Relaxed point defects in Sn2GeSi (I-42d)

Each is one defect in a periodic cell, named by the atoms that it adds and removes. Nearby atoms may have rearranged, and its site needn't be the most stable one. Unless it was free, the lattice is the bulk crystal's, which may come from another functional.

Ga in place of one Sn atom (GaGe32Si32Sn63, charge -1), relaxed in r2SCAN:
128
Lattice="12.139 12.139 0 -12.139 12.139 0 0 12.139 12.1391" pbc="T T T"
Si -9.106 9.119 -0.001
Si 3.029 9.098 0.002
Ge 6.074 12.142 0.003
Si -3.044 15.173 0.002
Ge -6.082 18.199 0.013
Ge 0.002 18.216 0.002
Si -3.026 21.256 0.011
Ge -12.044 12.24 0.097
Si -9.193 15.092 0.089
Sn -1.523 4.512 1.538
Sn -4.516 7.58 1.522
Sn 1.55 7.566 1.516
Sn -1.559 10.618 1.52
Sn 4.514 10.617 1.515
Sn -7.659 10.652 1.539
Ga -10.562 13.647 1.521
Sn 7.638 13.65 1.518
Sn -4.532 13.651 1.517
Sn 1.553 13.652 1.517
Sn -7.659 16.66 1.503
Sn -1.558 16.692 1.515
Sn 4.516 16.691 1.521
Sn -4.517 19.722 1.513
Sn 1.553 19.736 1.52
Sn -1.522 22.796 1.492
Ge -12.038 15.081 2.927
Si -3.021 6.056 3.026
Ge -6.083 9.116 3.022
Ge -0.002 9.099 3.032
Ge 6.068 9.105 3.035
Si -3.041 12.142 3.036
Si 3.035 12.138 3.039
Si -9.182 12.229 2.96
Ge -6.085 15.179 3.035
Ge -0.005 15.176 3.034
Ge 6.073 15.172 3.032
Si -9.103 18.2 3.042
Si -3.037 18.211 3.04
Si 3.033 18.215 3.037
Ge -0.008 21.261 3.034
Si -3.02 24.275 3.041
Sn -7.614 13.601 4.524
Sn -10.649 16.691 4.514
Sn -4.56 16.721 4.549
Sn -1.514 19.692 4.549
Sn 1.533 22.825 4.519
Sn -1.479 25.782 4.512
Sn -1.52 7.542 4.555
Sn -4.562 10.653 4.553
Sn 1.51 10.652 4.555
Sn -1.519 13.615 4.556
Sn 4.554 13.62 4.556
Sn 1.516 16.725 4.556
Sn 7.59 16.724 4.555
Sn -7.59 19.685 4.55
Sn 4.553 19.694 4.554
Sn -4.551 22.796 4.55
Ge -9.106 15.18 6.049
Ge -3.034 9.108 6.07
Ge 3.036 9.106 6.071
Si -6.082 12.149 6.062
Si -0.001 12.142 6.079
Ge -3.036 15.178 6.07
Ge 3.032 15.173 6.078
Si -12.13 18.199 6.058
Si -6.073 18.209 6.069
Si -0.005 18.21 6.073
Si 6.064 18.207 6.071
Ge -3.036 21.244 6.069
Ge 3.023 21.257 6.058
Si -6.071 24.277 6.073
Si -0.006 24.278 6.053
Ge -3.022 27.3 6.055
Sn -1.483 10.618 7.597
Sn -4.59 13.653 7.589
Sn 1.48 13.654 7.607
Sn -7.559 16.683 7.578
Sn -1.481 16.684 7.592
Sn 4.587 16.687 7.597
Sn -10.664 19.726 7.588
Sn -4.593 19.725 7.586
Sn 1.484 19.724 7.588
Sn 7.548 19.725 7.589
Sn -7.556 22.76 7.593
Sn -1.479 22.76 7.579
Sn 4.588 22.755 7.58
Sn -4.591 25.8 7.587
Sn 1.479 25.795 7.569
Sn -1.484 28.826 7.576
Ge -3.026 12.154 9.118
Si -6.072 15.178 9.103
Si -0.007 15.176 9.12
Ge -9.106 18.211 9.1
Ge -3.04 18.211 9.101
Ge 3.018 18.196 9.119
Ge 9.103 18.207 9.104
Si -6.07 21.245 9.107
Si -0.003 21.244 9.104
Si 6.068 21.247 9.109
Si -12.129 21.255 9.119
Ge -9.106 24.273 9.122
Ge -3.039 24.277 9.1
Ge 3.028 24.281 9.095
Si -6.083 27.302 9.121
Si 0.001 27.312 9.098
Sn -4.552 16.652 10.622
Sn -7.595 19.763 10.624
Sn -1.519 19.755 10.623
Sn 4.55 19.751 10.621
Sn -4.557 22.727 10.625
Sn 1.519 22.72 10.619
Sn 7.595 22.723 10.622
Sn -1.522 25.83 10.618
Sn 4.55 25.825 10.619
Sn -4.56 28.793 10.622
Sn 1.514 28.793 10.618
Sn -1.522 31.904 10.621
Sn -1.488 13.67 10.661
Sn 1.53 16.617 10.656
Sn -10.649 22.756 10.661
Sn -7.625 25.848 10.656
Si -3.03 15.18 12.136
Ge -6.07 18.212 12.137
Ge -0.007 18.196 12.135
Si -3.04 21.243 12.137
Ge -6.086 24.277 12.137
Ge -0.002 24.279 12.138
Si 3.033 27.315 12.138

One interstitial H atom (Ge12HSi12Sn24, charge +1), loosely relaxed in r2SCAN:
49
Lattice="3.0347 -9.1042 -6.0695 3.0347 9.1042 -6.0695 9.1042 -3.0347 6.0695" pbc="T T T"
Ge 6.048 -3.069 -9.129
Sn 4.28 1.746 -7.881
Sn 4.562 -4.631 -7.59
Sn 7.593 -1.536 -7.637
H 5.144 0.572 -6.597
Si 6.083 -6.101 -6.077
Ge 3.055 -3.057 -6.1
Ge 9.075 -3.069 -6.093
Ge 9.124 2.982 -6.058
Si 6.225 -0.226 -5.865
Sn 4.605 -7.641 -4.578
Sn 13.628 -4.577 -4.581
Sn 10.612 -1.524 -4.606
Sn 4.606 4.548 -4.551
Sn 7.568 -4.605 -4.541
Sn 4.581 -1.653 -4.456
Sn 7.579 1.514 -4.495
Ge 3.109 -6.042 -3.098
Si 12.075 -3.087 -3.119
Si 6.083 -9.128 -3.043
Ge 9.133 -6.112 -3.043
Si 6.105 -3.128 -2.983
Ge 3.056 -0.035 -3.033
Ge 9.115 -0.034 -3.017
Si 6.056 3.017 -3.03
Si 12.149 3.01 -3.046
Ge 9.107 6.041 -3.042
Sn 10.628 -10.618 -1.532
Sn 7.6 -7.652 -1.52
Sn 4.567 -4.558 -1.459
Sn 10.616 -4.539 -1.51
Sn 1.522 -1.583 -1.522
Sn 7.592 -1.584 -1.5
Sn 4.561 1.519 -1.51
Sn 10.59 1.574 -1.525
Sn 7.574 4.504 -1.521
Si 9.116 -9.137 -0.022
Si 9.106 -3.068 -0.001
Si 3.043 -3.047 -0.004
Ge 6.08 -0.026 -0.001
Ge 12.081 0.05 0.032
Si 9.078 3.029 -0.008
Sn 10.583 -7.591 1.484
Sn 7.623 -4.583 1.524
Sn 10.597 -1.575 1.519
Sn 4.529 -1.542 1.52
Sn 7.643 1.474 1.518
Si 9.127 -0.043 3.023
Ge 9.108 -3.062 6.045

One interstitial H atom (Ge12HSi12Sn24, charge -1), loosely relaxed in r2SCAN:
49
Lattice="3.0347 -9.1042 -6.0695 3.0347 9.1042 -6.0695 9.1042 -3.0347 6.0695" pbc="T T T"
Ge 6.092 -3 -9.069
Sn 4.541 -4.586 -7.609
Sn 7.646 -1.5 -7.56
Sn 4.591 1.458 -7.579
Ge 3.037 -9.089 -6.069
Si 6.071 -6.051 -6.088
Ge 9.182 -3.096 -6.14
Si 6.105 -0.018 -6.083
Ge 3.072 3.007 -6.091
Si 6.054 6.064 -6.072
Sn 4.599 -7.569 -4.562
Sn 7.549 -4.501 -4.583
Sn 4.573 -1.495 -4.563
Sn 10.626 -1.512 -4.578
Sn 13.658 -4.491 -4.49
Sn 7.503 1.556 -4.545
Sn 4.564 4.558 -4.534
Si 6.059 -3.011 -3.054
Ge 3.004 0.019 -3.057
Ge 9.078 0.018 -3.081
Si 6.073 -9.095 -3.045
Ge 3.038 -6.062 -3.048
Ge 9.065 -6.032 -3.049
Si 12.126 -2.985 -3.041
Si 6.09 3.099 -2.999
Ge 9.035 6.011 -2.99
Sn 10.686 1.483 -1.603
Sn 4.54 1.574 -1.553
Sn 10.596 -10.624 -1.522
Sn 7.581 -7.609 -1.516
Sn 4.55 -4.503 -1.523
Sn 10.617 -4.5 -1.535
Sn 1.508 -1.552 -1.518
Sn 7.576 -1.532 -1.526
Sn 7.763 4.303 -1.342
Si 9.104 -9.105 -0.016
Ge 6.059 -6.061 -0.001
Ge 12.141 -6.058 -0.026
Si 9.091 -3.025 -0.022
Ge 6.012 -0.013 -0.021
Si 9.518 2.613 0.385
H 10.414 1.728 1.264
Sn 10.588 -7.579 1.496
Sn 7.596 -4.518 1.517
Sn 4.504 -1.544 1.535
Sn 10.559 -1.49 1.498
Sn 7.528 1.46 1.558
Si 9.108 -6.05 2.99
Si 9.062 -0.023 3.05

One interstitial Mg atom (Ge12MgSi12Sn24), loosely relaxed in r2SCAN:
49
Lattice="3.0347 -9.1042 -6.0695 3.0347 9.1042 -6.0695 9.1042 -3.0347 6.0695" pbc="T T T"
Ge 6.135 -2.98 -9.031
Sn 4.569 -4.573 -7.572
Sn 4.61 1.469 -7.601
Sn 7.652 -1.41 -7.539
Si 6.094 -6.05 -6.073
Ge 9.097 -3.052 -6.087
Ge 3.043 -3.027 -6.056
Si 6.044 -0.016 -6.074
Ge 3.083 2.977 -6.085
Si 6.076 6.037 -6.082
Sn 4.594 -7.585 -4.585
Sn 10.661 -1.525 -4.594
Sn 7.548 1.496 -4.584
Sn 7.557 -4.546 -4.535
Sn 4.581 -1.512 -4.522
Sn 13.556 -4.311 -4.433
Sn 4.845 4.513 -4.38
Si 6.073 -9.103 -3.078
Ge 3.03 -6.082 -3.085
Ge 9.009 -0.114 -3.122
Si 12.106 3.003 -3.075
Ge 9.114 -6.06 -3.034
Si 6.066 -3.043 -3.03
Ge 3.015 -0.024 -2.989
Si 12.015 -2.94 -2.949
Si 6.172 2.895 -2.942
Sn 10.507 1.493 -1.693
Sn 10.619 -10.572 -1.568
Sn 7.581 -7.638 -1.545
Sn 4.534 -4.545 -1.543
Sn 10.59 -4.522 -1.47
Sn 1.457 -1.624 -1.494
Sn 7.558 -1.585 -1.481
Sn 4.544 1.522 -1.478
Sn 7.601 4.567 -1.523
Si 9.096 -9.124 -0.044
Ge 6.056 -6.091 -0.034
Si 9.098 -3.028 0.029
Ge 6.083 0.001 0.024
Si 9.08 3.074 -0.03
Mg 11.527 2.389 0.691
Sn 10.565 -7.61 1.487
Sn 7.595 -4.572 1.5
Sn 4.506 -1.531 1.503
Sn 10.603 -1.528 1.539
Sn 7.638 1.537 1.517
Ge 6.066 -3.034 2.997
Si 9.144 0.033 3.015
Ge 9.086 -3.012 6.038

One interstitial Mg atom (Ge32MgSi32Sn64, charge +2), relaxed in r2SCAN:
129
Lattice="12.139 12.139 0 -12.139 12.139 0 0 12.139 12.1391" pbc="T T T"
Si -3.033 3.043 0.001
Ge -6.059 6.071 0.002
Ge 0.002 6.07 0
Si -3.034 9.106 0.001
Si 3.029 9.104 0.001
Ge 0.001 12.131 0.001
Ge 6.064 12.149 0.019
Si 3.049 15.162 0.012
Sn -1.552 4.553 1.518
Sn -4.511 7.584 1.516
Sn 1.549 7.584 1.515
Sn -7.607 10.62 1.523
Sn -1.552 10.614 1.519
Sn 4.503 10.62 1.513
Sn -4.517 13.64 1.522
Sn 1.556 13.64 1.508
Sn -10.581 13.668 1.522
Sn 7.623 13.668 1.513
Sn -1.55 16.604 1.526
Sn -7.634 16.685 1.525
Sn 4.531 16.686 1.512
Sn -4.605 19.725 1.521
Mg -1.497 19.727 1.516
Sn 1.635 19.726 1.511
Sn -1.547 22.845 1.513
Ge -0.001 3.043 3.034
Si -3.033 6.071 3.034
Si 3.029 6.072 3.033
Ge -6.062 9.105 3.034
Ge 0 9.105 3.036
Si -3.033 12.133 3.034
Si 3.035 12.142 3.038
Si -9.09 12.151 3.02
Ge -6.08 15.163 3.022
Ge 6.07 15.178 3.04
Si 3.056 18.191 3.05
Ge 6.041 9.131 3.066
Si 9.086 12.163 3.055
Ge 0.025 15.149 3.062
Si -3.069 18.174 3.068
Ge 0.043 21.286 3.082
Sn -1.517 7.547 4.547
Sn 1.516 10.654 4.549
Sn 4.551 13.621 4.548
Sn 4.565 19.69 4.549
Sn -4.552 10.655 4.554
Sn -7.585 13.615 4.562
Sn -1.524 13.603 4.554
Sn -10.618 16.722 4.552
Sn -4.598 16.674 4.603
Sn 1.525 16.722 4.559
Sn 7.59 16.727 4.551
Sn -7.602 19.678 4.557
Sn -1.529 19.693 4.638
Sn -4.56 22.807 4.561
Sn 1.577 22.846 4.609
Sn -1.511 25.77 4.553
Si 0 6.071 6.061
Ge -3.032 9.104 6.063
Ge 3.036 9.113 6.069
Si -6.068 12.137 6.07
Si 0.004 12.141 6.068
Si 6.062 12.152 6.075
Ge -9.104 15.174 6.068
Ge -3.018 15.161 6.085
Ge 3.042 15.176 6.075
Ge 9.104 15.177 6.069
Si -6.08 18.223 6.082
Si 0.014 18.193 6.089
Si 6.07 18.208 6.068
Ge 3.052 21.226 6.085
Ge -3.062 21.273 6.101
Si -0.015 24.289 6.08
Sn -1.483 10.619 7.571
Sn -4.596 13.649 7.59
Sn 1.479 13.657 7.584
Sn -7.548 16.674 7.584
Sn -1.485 16.688 7.6
Sn 4.59 16.695 7.586
Sn -10.656 19.719 7.571
Sn -4.592 19.716 7.604
Sn 1.481 19.727 7.599
Sn 7.549 19.729 7.574
Sn -7.548 22.757 7.585
Sn -1.474 22.762 7.602
Sn 4.592 22.764 7.589
Sn -4.584 25.795 7.588
Sn 1.494 25.788 7.586
Sn -1.471 28.824 7.571
Si 0.025 9.127 9.083
Ge -3.015 12.15 9.094
Ge 3.043 12.153 9.095
Si -6.065 15.174 9.107
Si 0.007 15.179 9.105
Si 6.067 15.175 9.101
Ge -9.087 18.232 9.087
Ge -3.034 18.211 9.113
Ge 3.034 18.209 9.105
Ge 9.081 18.184 9.077
Si 0.001 21.244 9.112
Si 6.067 21.234 9.099
Si -6.066 21.253 9.107
Ge -3.04 24.282 9.107
Ge 3.035 24.276 9.106
Si -0.009 27.302 9.093
Sn -1.519 31.897 10.535
Sn -1.519 13.704 10.618
Sn -4.552 16.65 10.62
Sn 1.519 16.655 10.623
Sn -7.569 19.755 10.622
Sn -1.515 19.759 10.627
Sn 4.542 19.766 10.617
Sn -10.608 22.73 10.608
Sn -4.548 22.722 10.625
Sn 1.521 22.722 10.62
Sn 7.55 22.77 10.58
Sn -7.584 25.831 10.624
Sn -1.509 25.816 10.622
Sn 4.557 25.823 10.612
Sn 1.583 28.738 10.558
Sn -4.555 28.784 10.617
Ge 0.031 12.165 12.111
Si 3.035 15.178 12.135
Ge 6.045 18.186 12.116
Si -9.082 21.268 12.117
Si 9.073 21.274 12.111
Ge -6.067 24.28 12.135
Si -3.052 27.292 12.123
Ge 0.047 30.3 12.09

One interstitial Li atom (Ge32LiSi32Sn64, charge +1), relaxed in r2SCAN:
129
Lattice="12.139 12.139 0 -12.139 12.139 0 0 12.139 12.1391" pbc="T T T"
Si -3.034 3.044 0.003
Ge -6.062 6.074 0.002
Ge 0 6.073 0.001
Si -3.035 9.106 0.002
Si 3.027 9.104 0.002
Ge -0.002 12.135 0.002
Ge 6.067 12.145 0.014
Si 3.044 15.167 0.013
Sn -1.554 4.558 1.518
Sn -4.511 7.583 1.517
Sn 1.548 7.583 1.517
Sn -7.613 10.62 1.519
Sn -1.554 10.616 1.518
Sn 4.503 10.622 1.516
Sn -4.515 13.643 1.518
Sn 1.552 13.643 1.514
Sn -10.586 13.664 1.518
Sn 7.624 13.665 1.517
Sn -1.553 16.649 1.519
Sn -7.634 16.691 1.52
Sn 4.525 16.693 1.516
Sn -4.564 19.723 1.52
Li -1.488 19.75 1.507
Sn 1.594 19.723 1.516
Sn -1.551 22.807 1.519
Ge -0.004 3.043 3.031
Si -3.033 6.073 3.036
Si 3.029 6.074 3.035
Ge -6.064 9.104 3.031
Ge -0.003 9.106 3.032
Ge 6.052 9.122 3.049
Si -9.095 12.149 3.024
Si -3.032 12.135 3.035
Si 3.033 12.143 3.042
Ge -6.075 15.171 3.022
Ge 0.011 15.165 3.046
Ge 6.067 15.177 3.038
Si 3.046 18.2 3.048
Si 9.093 12.154 3.05
Si -3.053 18.191 3.055
Ge 0.028 21.274 3.066
Sn -1.516 7.55 4.547
Sn 1.512 10.652 4.549
Sn 7.587 16.727 4.549
Sn -4.552 10.653 4.55
Sn -7.583 13.62 4.557
Sn -1.518 13.61 4.551
Sn 4.552 13.621 4.552
Sn -10.625 16.725 4.55
Sn -4.577 16.701 4.578
Sn 1.521 16.72 4.558
Sn -7.597 19.686 4.553
Sn -1.521 19.693 4.598
Sn 4.563 19.69 4.55
Sn -4.561 22.802 4.559
Sn 1.55 22.827 4.585
Sn -1.515 25.77 4.552
Si -0.002 6.073 6.062
Ge -3.032 9.105 6.063
Ge 3.034 9.112 6.069
Si -6.067 12.138 6.069
Si 0.004 12.142 6.069
Si 6.062 12.148 6.075
Ge -9.106 15.178 6.067
Ge -3.022 15.17 6.076
Ge 3.039 15.173 6.073
Ge 9.099 15.178 6.07
Si -6.077 18.223 6.077
Si 0.008 18.2 6.081
Si 6.068 18.206 6.068
Ge 3.043 21.233 6.078
Ge -3.05 21.262 6.085
Si -0.015 24.288 6.078
Sn -1.481 10.616 7.575
Sn -4.592 13.655 7.589
Sn 1.48 13.658 7.586
Sn -7.549 16.682 7.587
Sn -1.482 16.688 7.597
Sn 4.588 16.689 7.585
Sn -10.66 19.725 7.576
Sn -4.59 19.724 7.6
Sn 1.478 19.726 7.597
Sn 7.55 19.727 7.576
Sn -7.551 22.757 7.586
Sn -1.479 22.757 7.599
Sn 4.592 22.76 7.589
Sn -4.589 25.796 7.588
Sn 1.485 25.795 7.589
Sn -1.478 28.827 7.575
Si 0.014 9.119 9.097
Ge -3.022 12.146 9.097
Ge 3.037 12.148 9.096
Si -6.065 15.177 9.11
Si 0.006 15.177 9.107
Si 6.065 15.173 9.101
Ge -9.098 18.225 9.094
Ge -3.034 18.212 9.109
Ge 3.032 18.206 9.102
Ge 9.089 18.197 9.087
Si 0 21.244 9.115
Si 6.068 21.234 9.104
Si -6.069 21.252 9.108
Ge -3.042 24.28 9.104
Ge 3.031 24.276 9.105
Si -0.01 27.309 9.102
Sn -1.521 13.701 10.622
Sn -4.549 16.656 10.624
Sn 1.516 16.657 10.625
Sn -7.578 19.758 10.624
Sn -1.519 19.758 10.627
Sn 4.54 19.76 10.621
Sn -10.612 22.73 10.614
Sn -4.548 22.721 10.626
Sn 1.518 22.722 10.624
Sn 7.568 22.749 10.599
Sn -7.589 25.828 10.621
Sn -1.518 25.818 10.623
Sn 4.554 25.825 10.617
Sn -4.556 28.786 10.615
Sn 1.555 28.762 10.591
Sn -1.52 31.895 10.576
Ge 0.016 12.154 12.124
Si 3.033 15.177 12.134
Ge 6.057 18.197 12.124
Si -9.096 21.257 12.128
Si 9.084 21.262 12.123
Ge -6.069 24.281 12.135
Si -3.047 27.304 12.129
Ge 0.03 30.319 12.108

One interstitial O atom (Ge12OSi12Sn24, charge -2), loosely relaxed in r2SCAN:
49
Lattice="3.0347 -9.1042 -6.0695 3.0347 9.1042 -6.0695 9.1042 -3.0347 6.0695" pbc="T T T"
Ge 6.087 -2.967 -9.054
Sn 4.637 1.421 -7.598
Sn 4.576 -4.559 -7.529
Sn 7.693 -1.537 -7.539
Ge 9.226 -3.148 -6.097
Si 6.13 -0.059 -6.066
Ge 3.111 2.94 -6.118
Si 6.01 6.032 -6.055
Si 6.075 -6.075 -6.05
Ge 9.062 3.033 -6.037
Sn 4.585 -7.613 -4.569
Sn 7.53 -4.503 -4.555
Sn 10.651 -1.52 -4.569
Sn 13.658 -4.471 -4.543
Sn 4.56 -1.496 -4.54
Sn 7.485 1.536 -4.515
Sn 4.522 4.526 -4.509
Ge 3.043 -6.075 -3.071
Ge 9.091 0.01 -3.07
Si 6.076 -9.101 -3.027
Ge 8.997 -6.033 -2.995
Si 6.039 -3.014 -3.033
Si 12.146 -3.008 -3.039
Ge 2.981 0 -3.041
Si 6.105 3.113 -2.978
Ge 9.104 6.112 -2.938
Sn 10.805 -10.375 -1.737
Sn 10.686 1.484 -1.561
Sn 4.515 1.584 -1.57
Sn 7.555 -7.634 -1.457
Sn 4.524 -4.518 -1.509
Sn 10.632 -4.531 -1.539
Sn 1.476 -1.556 -1.49
Sn 7.578 -1.542 -1.522
Sn 7.854 4.306 -1.362
Ge 12.078 -12.057 -0.073
Si 9.141 -9.157 -0.057
Ge 5.923 -0.066 -0.065
Ge 12.122 -6.076 0.025
Si 9.077 -3.075 -0.034
Si 9.455 2.589 0.425
Sn 10.542 -7.603 1.506
Sn 7.56 -4.513 1.543
Sn 10.577 -1.567 1.453
Sn 7.318 1.515 1.477
O 10.292 1.562 1.548
Sn 4.473 -1.586 1.551
Si 9.422 0.466 2.572
Si 9.087 -6.057 3

One interstitial O atom (Ge12OSi12Sn24, charge -1, atomic moments summing to 0.6 μB), loosely relaxed in r2SCAN:
49
Lattice="3.0347 -9.1042 -6.0695 3.0347 9.1042 -6.0695 9.1042 -3.0347 6.0695" pbc="T T T"
Ge 6.091 -2.987 -9.057
Sn 7.682 -1.531 -7.556
Sn 4.645 1.446 -7.592
Sn 4.569 -4.574 -7.545
Si 6.074 -6.076 -6.06
Si 6.123 -0.056 -6.062
Ge 3.099 2.957 -6.106
Si 6.017 6.024 -6.057
Ge 9.195 -3.105 -6.031
Ge 9.062 3.035 -6.035
Sn 4.599 -7.613 -4.564
Sn 10.698 -1.516 -4.554
Sn 7.508 -4.511 -4.542
Sn 13.674 -4.463 -4.538
Sn 4.558 -1.503 -4.549
Sn 7.52 1.504 -4.523
Sn 4.544 4.524 -4.51
Ge 3.063 -6.074 -3.067
Ge 2.979 -0.007 -3.054
Ge 9.116 -0.003 -3.057
Si 6.087 -9.104 -3.021
Ge 8.985 -6.025 -2.985
Si 6.036 -3.005 -3.031
Si 12.168 -3.007 -3.017
Si 6.093 3.045 -2.994
Ge 9.145 6.09 -2.945
Sn 10.787 -10.37 -1.715
Sn 10.689 1.512 -1.571
Sn 4.502 1.556 -1.559
Sn 7.552 -7.629 -1.45
Sn 4.534 -4.516 -1.508
Sn 10.639 -4.534 -1.541
Sn 1.486 -1.55 -1.485
Sn 7.59 -1.551 -1.524
Sn 7.734 4.374 -1.405
Ge 12.094 -12.046 -0.072
Ge 5.923 -0.09 -0.068
Si 9.147 -9.129 -0.047
Ge 12.129 -6.08 0.011
Si 9.084 -3.08 -0.039
Si 9.423 2.631 0.421
Sn 10.57 -7.601 1.511
Sn 7.587 -4.536 1.531
Sn 10.571 -1.571 1.452
Sn 7.276 1.518 1.479
O 10.244 1.568 1.515
Sn 4.47 -1.601 1.561
Si 9.397 0.46 2.549
Si 9.115 -6.059 3.002

One interstitial P atom (Ge12PSi12Sn24, charge -3), loosely relaxed in r2SCAN:
49
Lattice="3.0347 -9.1042 -6.0695 3.0347 9.1042 -6.0695 9.1042 -3.0347 6.0695" pbc="T T T"
Ge 5.963 -3.103 -9.173
Si 9.116 -0.056 -9.062
Ge 6.072 2.976 -9.116
Sn 7.584 -1.571 -7.579
Sn 4.559 1.518 -7.484
Sn 4.564 -4.605 -7.43
Ge 3.075 -8.962 -6.118
Ge 9.205 -3.068 -6.102
Si 6.117 -0.02 -6.093
Ge 9.055 3.034 -6.062
Si 6.029 6.01 -6.087
Si 6.166 -6.06 -5.991
Ge 3.057 -3.004 -5.995
Sn 13.654 -4.372 -4.587
Sn 10.724 -1.549 -4.559
Sn 4.688 -7.588 -4.524
Sn 7.65 -4.518 -4.518
Sn 4.643 -1.492 -4.524
Sn 7.532 1.498 -4.536
Sn 4.639 4.497 -4.49
Si 6.096 -3.052 -3.056
Ge 9.093 -0.058 -3.124
Ge 9.076 -6.086 -2.97
Si 12.198 -2.973 -2.979
Ge 2.985 -0.082 -3.049
Si 6.101 2.987 -2.98
Ge 9.117 6.065 -3.01
Sn 10.705 -10.461 -1.656
Sn 10.568 1.572 -1.651
Sn 4.536 -4.522 -1.553
Sn 4.458 1.537 -1.566
Sn 7.553 -7.645 -1.465
Sn 10.678 -4.533 -1.528
Sn 1.456 -1.585 -1.489
Sn 7.573 -1.551 -1.528
Sn 7.694 4.416 -1.481
Si 9.102 -3.071 -0.062
Ge 5.934 -0.058 -0.062
Si 9.139 -9.123 -0.022
Ge 12.023 0.101 0.067
Si 9.23 2.936 0.119
Sn 7.425 1.519 1.445
Sn 10.601 -7.599 1.521
Sn 7.606 -4.533 1.483
Sn 4.479 -1.592 1.528
Sn 10.545 -1.611 1.523
P 10.449 1.658 1.554
Si 9.229 0.233 2.846
Si 9.095 -6.075 2.956

One interstitial P atom (Ge12PSi12Sn24, charge -1), loosely relaxed in r2SCAN:
49
Lattice="3.0347 -9.1042 -6.0695 3.0347 9.1042 -6.0695 9.1042 -3.0347 6.0695" pbc="T T T"
Ge 6.11 0.01 -11.871
Ge 5.963 3.111 -9.113
Ge 6.04 -3.07 -9.006
Si 9.115 0.023 -9.023
Sn 7.606 -1.506 -7.555
Sn 4.547 1.496 -7.563
Sn 4.507 -4.6 -7.509
P 3.969 7.01 -6.267
Si 12.147 -0.21 -6.204
Si 6.14 0.056 -6.105
Ge 3.07 3.096 -6.065
Si 6.056 -6.062 -6.013
Ge 9.088 -3.048 -5.996
Si 5.952 6.147 -5.652
Sn 4.624 -1.403 -4.628
Sn 7.62 1.562 -4.556
Sn 7.492 -4.533 -4.468
Sn 10.654 -1.516 -4.5
Sn 4.627 -7.506 -4.395
Sn 13.565 -4.529 -4.38
Sn 4.581 4.415 -4.316
Ge 3.052 0.142 -3.148
Ge 9.054 -6.082 -2.994
Si 5.997 -2.937 -3.03
Ge 9.182 0.102 -3
Ge 9.117 5.96 -3.009
Si 12.065 -3.024 -2.928
Si 6.114 2.908 -2.905
Sn 2.041 -2.157 -2.452
Sn 4.2 -4.186 -1.571
Sn 7.6 -1.492 -1.554
Sn 10.724 -10.779 -1.548
Sn 10.551 -4.521 -1.455
Sn 10.75 1.71 -1.508
Sn 7.565 -7.638 -1.417
Sn 4.524 1.504 -1.414
Sn 7.576 4.481 -1.426
Ge 5.87 -5.966 -0.223
Ge 12.104 -6.053 0.031
Si 9.048 -2.987 -0.006
Ge 6.08 -0.032 0.055
Si 9.153 3.058 0.068
Sn 10.49 -7.738 1.318
Sn 7.451 -4.55 1.316
Sn 10.545 -1.418 1.461
Sn 7.606 1.537 1.559
Sn 4.584 -1.466 1.692
Si 8.971 -6.139 2.637
Si 9.081 -0.002 3.065

One interstitial P atom (Ge12PSi12Sn24, charge +1), loosely relaxed in r2SCAN:
49
Lattice="3.0347 -9.1042 -6.0695 3.0347 9.1042 -6.0695 9.1042 -3.0347 6.0695" pbc="T T T"
Ge 6.106 0.007 -12.088
Si 8.951 -0.051 -9.193
Ge 6.017 -3.025 -9.115
Ge 5.915 3.186 -9.02
Sn 4.499 -4.553 -7.602
Sn 7.526 -1.493 -7.577
Sn 4.484 1.488 -7.585
Si 6.041 -5.982 -6.09
Ge 9.075 -2.999 -6.077
Si 6.032 0.026 -6.1
Ge 9.006 3.025 -6.149
Si 5.926 6.157 -5.943
Sn 7.517 -4.494 -4.557
Sn 13.594 -4.538 -4.557
Sn 4.547 -1.49 -4.598
Sn 10.636 -1.488 -4.582
Sn 7.49 1.532 -4.556
Sn 4.499 -7.311 -4.489
Sn 4.504 4.512 -4.516
Ge 9.07 -6.028 -3.075
Si 6.016 -2.983 -3.065
Si 12.106 -3.01 -3.074
Ge 2.981 0.023 -3.114
Ge 9.066 0.01 -3.085
Si 11.995 2.953 -3.127
Si 5.978 2.987 -3.014
Ge 9.158 5.931 -2.935
Sn 1.414 -1.592 -1.749
Sn 7.525 -7.613 -1.629
Sn 7.564 -1.539 -1.56
Sn 10.618 -10.564 -1.539
Sn 10.583 -4.488 -1.544
Sn 4.493 -4.389 -1.492
Sn 4.442 1.505 -1.469
Sn 10.541 1.534 -1.518
Sn 7.485 4.476 -1.494
Si 9.038 -9.099 -0.091
Ge 12.088 -6.039 -0.033
Si 9.056 -3.023 -0.04
Ge 12.077 0.003 -0.019
Ge 6.124 0.056 -0.031
Si 9.086 3.067 -0.016
P 2.331 -0.786 0.783
Sn 10.509 -7.562 1.443
Sn 7.577 -4.579 1.441
Sn 10.515 -1.497 1.482
Sn 7.624 1.572 1.52
Sn 4.776 -1.527 1.579
Si 9.076 0.022 3.013
